Relaxed structures from a DFT study of the Σ17 (334)[1-10] symmetric tilt grain boundary in fcc Au

They can include metastable forms and reference structures, such as a clean host or a free molecule. Learned potentials proposed many of the starting structures, and made any amorphous part.

One form of the boundary (Au80), relaxed in r2SCAN:
80
Lattice="2.9164 0 0 0 17.0057 0 0 0 28.8375" pbc="T T T"
Au 0 10.242 0.21
Au 1.458 7.757 0.836
Au 0 5.295 1.432
Au 0 0.35 1.799
Au 1.458 2.837 1.756
Au 1.458 14.872 1.795
Au 0 12.381 2.126
Au 1.458 9.886 2.729
Au 0 7.421 3.365
Au 1.458 4.967 3.992
Au 1.458 0.021 4.221
Au 0 2.512 4.199
Au 0 14.509 4.226
Au 1.458 11.996 4.631
Au 0 9.587 5.272
Au 1.458 7.079 5.916
Au 1.458 2.099 6.601
Au 0 4.692 6.6
Au 1.458 13.971 6.608
Au 0 16.528 6.609
Au 1.458 11.057 7.399
Au 0 8.562 7.88
Au 0 13.032 8.843
Au 0 1.241 8.944
Au 1.458 3.797 8.967
Au 1.458 15.664 8.96
Au 0 6.207 9.449
Au 1.458 8.618 10.27
Au 0 11.014 10.775
Au 1.458 13.503 11.254
Au 1.458 1.512 11.357
Au 0 16.016 11.374
Au 0 4.001 11.487
Au 1.458 6.417 12.099
Au 0 8.907 12.749
Au 1.458 11.385 13.324
Au 0 13.856 13.712
Au 0 1.82 13.776
Au 1.458 16.34 13.796
Au 1.458 4.287 14.037
Au 0 6.763 14.629
Au 1.458 9.249 15.254
Au 0 11.711 15.85
Au 1.458 2.134 16.214
Au 1.458 14.168 16.175
Au 0 16.656 16.217
Au 0 4.624 16.544
Au 1.458 7.12 17.148
Au 0 9.584 17.784
Au 1.458 12.039 18.411
Au 0 2.497 18.645
Au 0 14.493 18.618
Au 1.458 16.985 18.639
Au 1.458 5.01 19.05
Au 0 7.418 19.69
Au 1.458 9.927 20.335
Au 0 0.478 21.028
Au 1.458 3.035 21.027
Au 0 12.313 21.018
Au 1.458 14.907 21.02
Au 1.458 5.949 21.818
Au 0 8.444 22.298
Au 0 3.974 23.262
Au 1.458 1.342 23.378
Au 1.458 13.209 23.386
Au 0 15.764 23.363
Au 0 10.799 23.867
Au 1.458 8.388 24.688
Au 0 5.992 25.194
Au 1.458 3.503 25.673
Au 0 0.99 25.793
Au 1.458 15.493 25.776
Au 0 13.005 25.906
Au 1.458 10.588 26.518
Au 0 8.099 27.168
Au 1.458 5.621 27.743
Au 0 3.15 28.13
Au 1.458 0.666 28.215
Au 0 15.186 28.195
Au 1.458 12.718 28.456

One form of the boundary (Au82), relaxed in r2SCAN:
82
Lattice="2.9164 0 0 0 17.0057 0 0 0 29.3085" pbc="T T T"
Au 0.729 9.926 0.42
Au 2.187 7.485 0.576
Au 0.729 5.199 1.561
Au 0.729 12.485 1.911
Au 2.187 2.812 1.976
Au 0.729 0.379 2.125
Au 2.187 14.941 2.057
Au 0.729 7.9 2.925
Au 2.187 10.338 3.118
Au 2.187 5.759 4.135
Au 0.729 3.375 4.4
Au 2.187 12.937 4.368
Au 0.729 15.479 4.499
Au 2.187 0.939 4.556
Au 2.187 8.37 5.306
Au 0.729 10.87 5.803
Au 2.187 4.365 6.703
Au 0.729 13.695 6.712
Au 0.729 1.796 6.922
Au 2.187 16.25 6.945
Au 0.729 6.807 7.249
Au 2.187 9.287 7.916
Au 0.729 11.663 8.607
Au 0.729 4.58 9.172
Au 2.187 14.145 9.158
Au 2.187 2.11 9.344
Au 0.729 16.636 9.39
Au 2.187 7.017 9.817
Au 0.729 9.44 10.412
Au 2.187 11.935 11.123
Au 2.187 4.756 11.648
Au 0.729 14.371 11.663
Au 0.729 2.29 11.79
Au 2.187 16.832 11.851
Au 0.729 7.163 12.411
Au 2.187 9.598 12.839
Au 0.729 12.013 13.654
Au 0.729 4.789 14.112
Au 2.187 2.323 14.248
Au 2.187 14.42 14.16
Au 0.729 16.871 14.317
Au 2.187 7.08 15.075
Au 0.729 9.521 15.23
Au 2.187 11.806 16.215
Au 2.187 4.521 16.565
Au 0.729 14.194 16.631
Au 0.729 2.065 16.712
Au 2.187 16.627 16.78
Au 2.187 9.105 17.58
Au 0.729 6.667 17.773
Au 0.729 11.246 18.789
Au 0.729 4.068 19.023
Au 2.187 13.631 19.054
Au 2.187 1.527 19.153
Au 0.729 16.067 19.21
Au 0.729 8.636 19.96
Au 2.187 6.136 20.457
Au 2.187 3.311 21.366
Au 0.729 12.64 21.358
Au 0.729 0.755 21.599
Au 2.187 15.21 21.577
Au 2.187 10.199 21.903
Au 0.729 7.719 22.57
Au 2.187 5.342 23.261
Au 0.729 2.861 23.812
Au 2.187 12.426 23.827
Au 2.187 0.37 24.045
Au 0.729 14.895 23.998
Au 0.729 9.989 24.471
Au 2.187 7.566 25.067
Au 0.729 5.071 25.778
Au 2.187 2.635 26.318
Au 0.729 12.249 26.302
Au 2.187 14.715 26.445
Au 0.729 0.173 26.505
Au 2.187 9.842 27.065
Au 0.729 7.408 27.493
Au 2.187 4.992 28.308
Au 0.729 2.586 28.815
Au 2.187 12.216 28.766
Au 0.729 14.683 28.903
Au 2.187 0.135 28.971

One form of the boundary (Au82), relaxed in r2SCAN:
82
Lattice="2.9164 0 0 0 17.0057 0 0 0 29.3088" pbc="T T T"
Au 2.187 9.944 0.03
Au 0.729 7.503 0.177
Au 2.187 5.219 1.164
Au 2.187 12.506 1.514
Au 0.729 2.833 1.583
Au 2.187 0.4 1.741
Au 0.729 14.962 1.672
Au 2.187 7.923 2.527
Au 0.729 10.361 2.726
Au 0.729 5.78 3.734
Au 2.187 3.395 4.006
Au 0.729 12.959 3.974
Au 2.187 15.502 4.114
Au 0.729 0.961 4.171
Au 0.729 8.388 4.909
Au 2.187 10.889 5.408
Au 0.729 4.389 6.305
Au 2.187 13.713 6.32
Au 2.187 1.819 6.536
Au 0.729 16.271 6.56
Au 2.187 6.828 6.856
Au 0.729 9.304 7.519
Au 2.187 11.679 8.213
Au 2.187 4.593 8.773
Au 0.729 14.159 8.767
Au 0.729 2.124 8.959
Au 2.187 16.649 9.006
Au 0.729 7.028 9.425
Au 2.187 9.45 10.015
Au 0.729 11.941 10.73
Au 0.729 4.759 11.248
Au 2.187 14.375 11.272
Au 2.187 2.293 11.406
Au 0.729 16.836 11.467
Au 2.187 7.161 12.02
Au 0.729 9.595 12.441
Au 2.187 12.005 13.26
Au 2.187 4.776 13.713
Au 0.729 14.41 13.769
Au 0.729 2.311 13.864
Au 2.187 16.859 13.933
Au 0.729 7.062 14.685
Au 2.187 9.503 14.831
Au 0.729 11.786 15.818
Au 0.729 4.5 16.168
Au 2.187 14.173 16.238
Au 2.187 2.043 16.327
Au 0.729 16.605 16.396
Au 0.729 9.083 17.181
Au 2.187 6.645 17.38
Au 2.187 11.226 18.389
Au 2.187 4.047 18.629
Au 0.729 13.61 18.66
Au 0.729 1.504 18.768
Au 2.187 16.044 18.826
Au 2.187 8.617 19.564
Au 0.729 6.116 20.062
Au 0.729 3.292 20.975
Au 2.187 12.617 20.96
Au 2.187 0.734 21.214
Au 0.729 15.186 21.19
Au 0.729 10.178 21.51
Au 2.187 7.701 22.174
Au 0.729 5.326 22.867
Au 2.187 2.846 23.422
Au 0.729 12.413 23.428
Au 2.187 14.882 23.613
Au 0.729 0.356 23.66
Au 2.187 9.978 24.08
Au 0.729 7.556 24.669
Au 2.187 5.065 25.384
Au 0.729 2.63 25.927
Au 2.187 12.247 25.903
Au 2.187 0.17 26.121
Au 0.729 14.712 26.06
Au 0.729 9.844 26.674
Au 2.187 7.411 27.095
Au 0.729 5.001 27.915
Au 2.187 2.596 28.423
Au 0.729 12.229 28.368
Au 2.187 14.695 28.518
Au 0.729 0.146 28.588

One form of the boundary (Au82), relaxed in r2SCAN:
82
Lattice="2.9164 0 0 0 17.0057 0 0 0 29.3078" pbc="T T T"
Au 0.729 7.409 0.236
Au 2.187 5.003 1.06
Au 2.187 12.235 1.509
Au 0.729 2.599 1.568
Au 2.187 0.151 1.736
Au 0.729 14.7 1.667
Au 0.729 9.954 2.486
Au 2.187 7.513 2.626
Au 0.729 5.231 3.616
Au 2.187 2.845 4.036
Au 0.729 12.519 3.964
Au 2.187 14.976 4.129
Au 0.729 0.414 4.198
Au 0.729 7.938 4.976
Au 2.187 10.376 5.181
Au 2.187 5.795 6.184
Au 2.187 12.974 6.427
Au 0.729 3.41 6.458
Au 2.187 0.977 6.628
Au 0.729 15.517 6.57
Au 2.187 8.402 7.36
Au 0.729 10.903 7.86
Au 2.187 4.405 8.755
Au 0.729 13.727 8.774
Au 0.729 1.835 8.991
Au 2.187 16.286 9.016
Au 0.729 6.843 9.309
Au 2.187 9.318 9.971
Au 0.729 11.692 10.665
Au 0.729 4.605 11.223
Au 2.187 14.171 11.221
Au 2.187 2.136 11.414
Au 0.729 16.661 11.462
Au 2.187 7.038 11.879
Au 0.729 9.46 12.465
Au 2.187 11.949 13.183
Au 2.187 4.764 13.697
Au 0.729 14.382 13.726
Au 0.729 2.299 13.862
Au 2.187 16.842 13.924
Au 0.729 7.163 14.475
Au 2.187 9.597 14.89
Au 0.729 12.002 15.714
Au 0.729 4.771 16.162
Au 2.187 14.406 16.222
Au 2.187 2.305 16.32
Au 0.729 16.854 16.39
Au 2.187 7.052 17.14
Au 0.729 9.493 17.28
Au 2.187 11.774 18.27
Au 2.187 4.487 18.618
Au 0.729 14.16 18.69
Au 0.729 2.03 18.783
Au 2.187 16.592 18.852
Au 2.187 9.068 19.63
Au 0.729 6.629 19.835
Au 0.729 11.211 20.838
Au 0.729 4.031 21.081
Au 2.187 13.595 21.111
Au 2.187 1.488 21.224
Au 0.729 16.029 21.282
Au 0.729 8.604 22.014
Au 2.187 6.102 22.514
Au 2.187 3.278 23.428
Au 0.729 12.601 23.409
Au 2.187 15.17 23.645
Au 0.729 0.72 23.67
Au 2.187 10.163 23.963
Au 0.729 7.688 24.624
Au 2.187 5.313 25.319
Au 0.729 2.834 25.875
Au 2.187 12.401 25.877
Au 2.187 0.344 26.116
Au 0.729 14.87 26.068
Au 0.729 9.967 26.533
Au 2.187 7.546 27.119
Au 0.729 5.057 27.837
Au 2.187 2.624 28.38
Au 0.729 12.242 28.351
Au 2.187 14.707 28.516
Au 0.729 0.164 28.578
Au 2.187 9.842 29.129

One form of the boundary (Au80), relaxed in r2SCAN:
80
Lattice="2.9164 0 0 0 17.0057 0 0 0 28.7885" pbc="T T T"
Au 2.187 11.508 0.466
Au 0.729 8.997 0.819
Au 2.187 6.496 1.07
Au 0.729 4.01 1.487
Au 2.187 1.539 1.873
Au 0.729 16.041 2.045
Au 2.187 13.514 2.493
Au 0.729 11.032 2.977
Au 2.187 8.541 3.247
Au 0.729 6.023 3.542
Au 2.187 3.516 4.048
Au 0.729 1.101 4.362
Au 2.187 15.601 4.437
Au 0.729 13.052 5.044
Au 2.187 10.648 5.519
Au 0.729 8.142 5.672
Au 2.187 5.529 5.984
Au 2.187 0.778 6.812
Au 0.729 15.21 6.777
Au 0.729 3.285 6.976
Au 0.729 11.788 7.87
Au 2.187 9.281 8.034
Au 0.729 6.707 8.068
Au 2.187 14.032 8.862
Au 0.729 16.645 9.173
Au 2.187 2.145 9.327
Au 0.729 4.549 9.802
Au 2.187 7.099 10.409
Au 0.729 9.604 10.484
Au 2.187 12.018 10.798
Au 0.729 14.526 11.303
Au 2.187 0.038 11.599
Au 0.729 2.529 11.869
Au 2.187 5.011 12.353
Au 0.729 7.538 12.801
Au 2.187 10.041 12.973
Au 0.729 12.513 13.358
Au 2.187 14.999 13.776
Au 0.729 0.494 14.026
Au 2.187 3.005 14.379
Au 0.729 5.498 14.861
Au 2.187 8.009 15.214
Au 0.729 10.51 15.464
Au 2.187 12.996 15.882
Au 0.729 15.467 16.267
Au 2.187 0.965 16.439
Au 0.729 3.492 16.887
Au 2.187 5.974 17.371
Au 0.729 8.465 17.641
Au 2.187 10.982 17.937
Au 0.729 13.49 18.442
Au 0.729 1.404 18.831
Au 2.187 15.905 18.756
Au 2.187 3.954 19.438
Au 0.729 6.357 19.913
Au 2.187 8.864 20.067
Au 0.729 11.477 20.378
Au 2.187 1.796 21.172
Au 0.729 16.228 21.206
Au 2.187 13.72 21.37
Au 2.187 5.217 22.264
Au 0.729 7.725 22.428
Au 2.187 10.299 22.463
Au 0.729 2.974 23.256
Au 2.187 0.361 23.568
Au 0.729 14.86 23.721
Au 2.187 12.457 24.196
Au 0.729 9.907 24.803
Au 2.187 7.402 24.878
Au 0.729 4.987 25.192
Au 2.187 2.479 25.698
Au 0.729 16.968 25.993
Au 2.187 14.476 26.263
Au 0.729 11.994 26.747
Au 2.187 9.468 27.195
Au 0.729 6.964 27.367
Au 2.187 4.493 27.752
Au 0.729 2.007 28.17
Au 2.187 16.512 28.42
Au 0.729 14.001 28.774

One form of the boundary (Au78), relaxed in r2SCAN:
78
Lattice="2.9164 0 0 0 17.0057 0 0 0 28.1979" pbc="T T T"
Au 2.187 14.095 0.207
Au 0.729 11.638 0.627
Au 2.187 9.115 0.806
Au 0.729 6.584 0.901
Au 2.187 4.074 1.113
Au 0.729 1.575 1.619
Au 2.187 16.107 2.202
Au 0.729 13.694 2.833
Au 2.187 11.216 3.065
Au 0.729 8.682 3.182
Au 2.187 6.116 3.297
Au 0.729 3.583 3.629
Au 2.187 1.193 4.153
Au 0.729 15.758 4.872
Au 2.187 13.357 5.423
Au 2.187 8.177 5.54
Au 0.729 10.795 5.48
Au 0.729 5.479 5.647
Au 0.729 0.998 6.559
Au 2.187 3.492 7.05
Au 2.187 6.479 7.824
Au 0.729 9.089 7.834
Au 2.187 11.675 7.831
Au 0.729 14.228 7.842
Au 2.187 16.584 8.573
Au 0.729 2.071 9.184
Au 2.187 4.5 9.781
Au 0.729 7.066 10.149
Au 2.187 9.621 10.198
Au 0.729 12.122 10.255
Au 2.187 14.562 10.552
Au 0.729 17.003 11.167
Au 2.187 2.46 11.749
Au 0.729 4.966 12.258
Au 2.187 7.496 12.523
Au 0.729 10.018 12.598
Au 2.187 12.526 12.724
Au 0.729 14.985 13.167
Au 2.187 0.444 13.735
Au 0.729 2.91 14.306
Au 2.187 5.367 14.726
Au 0.729 7.891 14.905
Au 2.187 10.421 15
Au 0.729 12.932 15.212
Au 2.187 15.43 15.718
Au 0.729 0.899 16.301
Au 2.187 3.312 16.932
Au 0.729 5.79 17.164
Au 2.187 8.324 17.281
Au 0.729 10.89 17.396
Au 2.187 13.423 17.728
Au 0.729 15.813 18.252
Au 2.187 1.248 18.971
Au 0.729 3.649 19.522
Au 2.187 6.21 19.579
Au 0.729 8.829 19.639
Au 2.187 11.527 19.746
Au 2.187 16.008 20.658
Au 0.729 13.513 21.149
Au 2.187 2.777 21.941
Au 0.729 5.331 21.93
Au 2.187 7.916 21.933
Au 0.729 10.527 21.923
Au 0.729 0.422 22.672
Au 2.187 14.935 23.283
Au 0.729 12.506 23.88
Au 2.187 9.939 24.248
Au 0.729 7.385 24.297
Au 2.187 4.884 24.354
Au 0.729 2.444 24.651
Au 2.187 0.002 25.266
Au 0.729 14.545 25.848
Au 2.187 12.04 26.357
Au 0.729 9.51 26.622
Au 2.187 6.988 26.697
Au 0.729 4.48 26.823
Au 2.187 2.021 27.266
Au 0.729 16.562 27.834

The cleaved cell (Au80), relaxed in r2SCAN:
80
Lattice="2.9164 0 0 0 17.0057 0 0 0 41.8375" pbc="T T F"
Au 0.003 3.343 7.21
Au 1.461 0.931 7.393
Au 0.003 10.797 7.706
Au 0.003 15.556 7.776
Au 1.461 5.661 7.881
Au 1.461 13.165 8.028
Au 0.003 7.946 8.622
Au 1.461 3.014 9.654
Au 0.003 0.502 9.946
Au 1.461 10.03 9.956
Au 1.461 14.977 10.312
Au 0.003 5.378 10.437
Au 0.003 12.477 10.696
Au 1.461 7.585 11.454
Au 0.003 2.676 12.045
Au 1.461 0.162 12.388
Au 0.003 9.909 12.394
Au 0.003 14.696 12.782
Au 1.461 5.021 12.951
Au 1.461 12.247 13.259
Au 0.003 7.298 13.969
Au 1.461 2.416 14.468
Au 1.461 9.641 14.838
Au 0.003 16.928 14.856
Au 1.461 14.449 15.275
Au 0.003 4.716 15.491
Au 0.003 11.973 15.783
Au 1.461 6.995 16.455
Au 0.003 2.151 16.919
Au 0.003 9.352 17.284
Au 1.461 16.631 17.316
Au 0.003 14.145 17.768
Au 1.461 4.395 18.09
Au 1.461 11.661 18.281
Au 0.003 6.735 18.93
Au 1.461 1.801 19.346
Au 1.461 9.083 19.757
Au 0.003 16.266 19.792
Au 1.461 13.785 20.279
Au 0.003 11.283 20.807
Au 1.461 5.24 20.894
Au 0.003 2.898 21.534
Au 0.003 7.697 21.764
Au 1.461 0.467 22.005
Au 0.003 15.021 22.483
Au 1.461 12.532 22.958
Au 0.003 5.174 23.434
Au 0.003 10.044 23.425
Au 1.461 2.701 24.031
Au 1.461 7.593 24.203
Au 0.003 0.222 24.507
Au 1.461 14.744 24.968
Au 0.003 12.259 25.444
Au 1.461 4.943 25.941
Au 1.461 9.828 26.03
Au 0.003 2.451 26.504
Au 0.003 7.349 26.639
Au 1.461 16.967 26.985
Au 0.003 14.475 27.435
Au 1.461 11.996 27.962
Au 0.003 4.649 28.456
Au 0.003 9.553 28.586
Au 1.461 2.164 28.99
Au 1.461 7.068 29.065
Au 0.003 16.68 29.459
Au 1.461 14.186 29.893
Au 0.003 11.707 30.507
Au 1.461 4.36 30.982
Au 1.461 9.307 31.118
Au 0.003 1.909 31.481
Au 0.003 6.809 31.473
Au 1.461 16.443 31.929
Au 0.003 13.913 32.328
Au 1.461 11.672 33.281
Au 0.003 4.578 33.613
Au 0.003 9.326 33.685
Au 1.461 2.231 33.998
Au 1.461 6.959 33.951
Au 0.003 16.915 34.446
Au 1.461 14.53 34.627

The cleaved cell (Au80), relaxed in r2SCAN under constraints:
80
Lattice="2.9164 0 0 0 17.0057 0 0 0 41.8375" pbc="T T F"
Au 1.458 1.299 7.241
Au 0 15.938 7.216
Au 1.458 13.551 7.35
Au 0 3.654 7.487
Au 1.458 5.991 7.93
Au 0 8.333 8.417
Au 1.458 10.697 8.769
Au 0 12.958 9.665
Au 0 1.017 9.756
Au 1.458 15.518 9.778
Au 1.458 3.537 10.023
Au 0 6.056 10.474
Au 1.458 8.55 10.98
Au 0 10.934 11.632
Au 1.458 13.419 12.1
Au 1.458 1.403 12.188
Au 0 15.913 12.21
Au 0 3.912 12.481
Au 1.458 6.416 12.962
Au 0 8.866 13.56
Au 1.458 11.335 14.174
Au 0 1.781 14.626
Au 0 13.813 14.568
Au 1.458 16.299 14.644
Au 1.458 4.281 14.943
Au 0 6.774 15.49
Au 1.458 9.249 16.119
Au 0 11.711 16.715
Au 1.458 14.168 17.039
Au 1.458 2.134 17.078
Au 0 16.656 17.082
Au 0 4.624 17.409
Au 1.458 7.12 18.012
Au 0 9.584 18.648
Au 1.458 12.039 19.275
Au 0 2.497 19.509
Au 0 14.493 19.482
Au 1.458 16.985 19.504
Au 1.458 5.01 19.914
Au 0 7.418 20.555
Au 1.458 9.927 21.199
Au 0 0.478 21.892
Au 1.458 3.035 21.891
Au 0 12.313 21.883
Au 1.458 14.907 21.884
Au 1.458 5.949 22.682
Au 0 8.444 23.163
Au 0 3.974 24.126
Au 1.458 1.342 24.243
Au 0 15.764 24.227
Au 1.458 13.209 24.25
Au 0 10.799 24.732
Au 1.458 8.388 25.553
Au 0 5.992 26.058
Au 1.458 3.503 26.537
Au 1.458 15.493 26.64
Au 0 0.99 26.657
Au 0 13.005 26.77
Au 1.458 10.588 27.382
Au 0 8.099 28.032
Au 1.458 5.621 28.607
Au 0 3.15 28.995
Au 1.458 0.666 29.079
Au 0 15.186 29.059
Au 1.458 12.718 29.32
Au 0 10.242 29.912
Au 1.458 7.739 30.57
Au 0 5.318 31.126
Au 1.458 2.833 31.445
Au 0 0.345 31.527
Au 1.458 14.884 31.542
Au 0 12.452 31.837
Au 1.458 9.982 32.348
Au 0 7.808 33.374
Au 1.458 5.475 33.685
Au 0 3.134 33.966
Au 1.458 0.773 34.053
Au 0 15.414 34.077
Au 1.458 13.073 34.367
Au 0 10.704 34.621

The cleaved cell (Au80), relaxed in r2SCAN under constraints:
80
Lattice="2.9164 0 0 0 17.0057 0 0 0 41.8375" pbc="T T F"
Au 0 1.707 6.934
Au 1.458 4.027 7.191
Au 1.458 16.366 7.202
Au 0 6.322 7.687
Au 1.458 8.615 8.263
Au 0 10.933 8.774
Au 1.458 13.267 9.134
Au 1.458 1.26 9.495
Au 0 15.642 9.485
Au 0 3.805 9.726
Au 1.458 6.338 10.241
Au 0 8.84 10.839
Au 1.458 11.307 11.387
Au 0 13.744 11.786
Au 0 1.709 11.894
Au 1.458 16.223 11.892
Au 1.458 4.226 12.183
Au 0 6.744 12.737
Au 1.458 9.249 13.355
Au 0 11.711 13.951
Au 1.458 2.134 14.314
Au 1.458 14.168 14.275
Au 0 16.656 14.318
Au 0 4.624 14.645
Au 1.458 7.12 15.248
Au 0 9.584 15.884
Au 1.458 12.039 16.511
Au 0 2.497 16.745
Au 0 14.493 16.718
Au 1.458 16.985 16.74
Au 1.458 5.01 17.15
Au 0 7.418 17.791
Au 1.458 9.927 18.436
Au 0 0.478 19.128
Au 1.458 3.035 19.127
Au 0 12.313 19.119
Au 1.458 14.907 19.12
Au 1.458 5.949 19.918
Au 0 8.444 20.399
Au 0 3.974 21.363
Au 1.458 1.342 21.479
Au 1.458 13.209 21.486
Au 0 15.764 21.464
Au 0 10.799 21.968
Au 1.458 8.388 22.789
Au 0 5.992 23.295
Au 1.458 3.503 23.773
Au 0 0.99 23.893
Au 1.458 15.493 23.876
Au 0 13.005 24.006
Au 1.458 10.588 24.618
Au 0 8.099 25.268
Au 1.458 5.621 25.843
Au 0 3.15 26.231
Au 1.458 0.666 26.315
Au 0 15.186 26.295
Au 1.458 12.718 26.557
Au 0 10.242 27.148
Au 1.458 7.754 27.747
Au 0 5.243 28.327
Au 1.458 2.769 28.717
Au 0 0.295 28.758
Au 1.458 14.83 28.755
Au 0 12.369 29.096
Au 1.458 9.906 29.653
Au 0 7.403 30.201
Au 1.458 4.891 30.846
Au 0 2.443 31.193
Au 0 14.501 31.232
Au 1.458 16.97 31.204
Au 1.458 12.075 31.631
Au 0 9.655 32.146
Au 1.458 7.173 32.627
Au 0 4.984 33.627
Au 0 0.272 33.731
Au 1.458 2.636 33.752
Au 1.458 14.902 33.761
Au 0 12.56 34.142
Au 1.458 10.255 34.655
Au 0 7.881 34.903
